Relaxed structures: F-43m GaN(110) on Amm2 BaTiO3(010)

3 cells of GaN(110) on 2 of BaTiO3(010), with [1-1-2] along [001]; the film is strained by +3.2% and +2.0% in the plane and −1.2% along its normal. The learned potential PET-MAD placed the film on the substrate, for up to three pairs of terminations. DFT then relaxed up to 6 Å on each side of the interface, with the rest of the substrate held and the rest of the film rigid, and the same atoms of each slab alone.

The strained slab of F-43m GaN(110) alone (36 Ga and 36 N atoms), relaxed in r2SCAN+rVV10:
72
Lattice="0 5.6833 0 -7.9432 0 0 0 0 30.24" pbc="T T F"
N -7.879 1.061 6.516
N -2.584 2.956 6.516
N -5.232 4.85 6.516
Ga -1.764 1.303 6.726
Ga -4.412 3.197 6.726
Ga -7.06 5.091 6.726
N -2.572 0.134 8.047
Ga -4.532 0.18 8.012
N -5.219 2.028 8.047
Ga -7.179 2.075 8.013
N -7.867 3.923 8.047
Ga -1.884 3.969 8.012
N -7.855 1.099 9.63
Ga -1.891 1.119 9.649
Ga -4.538 3.014 9.649
N -2.559 2.994 9.63
Ga -7.186 4.908 9.649
N -5.207 4.888 9.63
N -2.565 0.146 11.198
Ga -4.544 0.166 11.191
N -5.213 2.04 11.198
Ga -7.191 2.061 11.191
N -7.861 3.934 11.198
Ga -1.896 3.955 11.191
N -7.858 1.098 12.762
Ga -1.894 1.116 12.762
Ga -4.542 3.01 12.762
N -2.563 2.992 12.762
Ga -7.19 4.904 12.762
N -5.211 4.887 12.762
Ga -4.542 0.168 14.333
N -2.563 0.151 14.333
N -5.211 2.045 14.333
Ga -7.19 2.063 14.333
N -7.858 3.939 14.333
Ga -1.894 3.957 14.333
N -7.858 1.098 15.904
Ga -1.894 1.116 15.904
Ga -4.542 3.01 15.904
N -2.563 2.992 15.904
Ga -7.19 4.904 15.904
N -5.211 4.887 15.904
Ga -4.542 0.168 17.475
N -2.563 0.151 17.475
N -5.211 2.045 17.475
Ga -7.19 2.063 17.475
N -7.858 3.939 17.475
Ga -1.894 3.957 17.475
N -7.858 1.098 19.046
Ga -1.894 1.116 19.046
Ga -4.542 3.01 19.046
N -2.563 2.992 19.046
Ga -7.19 4.904 19.046
N -5.211 4.887 19.046
Ga -4.535 0.176 20.588
N -2.556 0.158 20.614
Ga -7.183 2.071 20.588
N -5.204 2.052 20.614
N -7.851 3.947 20.614
Ga -1.887 3.965 20.588
N -7.863 1.086 22.192
Ga -1.88 1.131 22.23
Ga -4.528 3.026 22.23
N -2.567 2.981 22.192
Ga -7.176 4.92 22.23
N -5.215 4.875 22.192
Ga -4.409 0.357 23.509
Ga -7.057 2.251 23.509
Ga -1.762 4.146 23.509
N -2.584 0.114 23.723
N -5.231 2.008 23.723
N -7.879 3.903 23.723
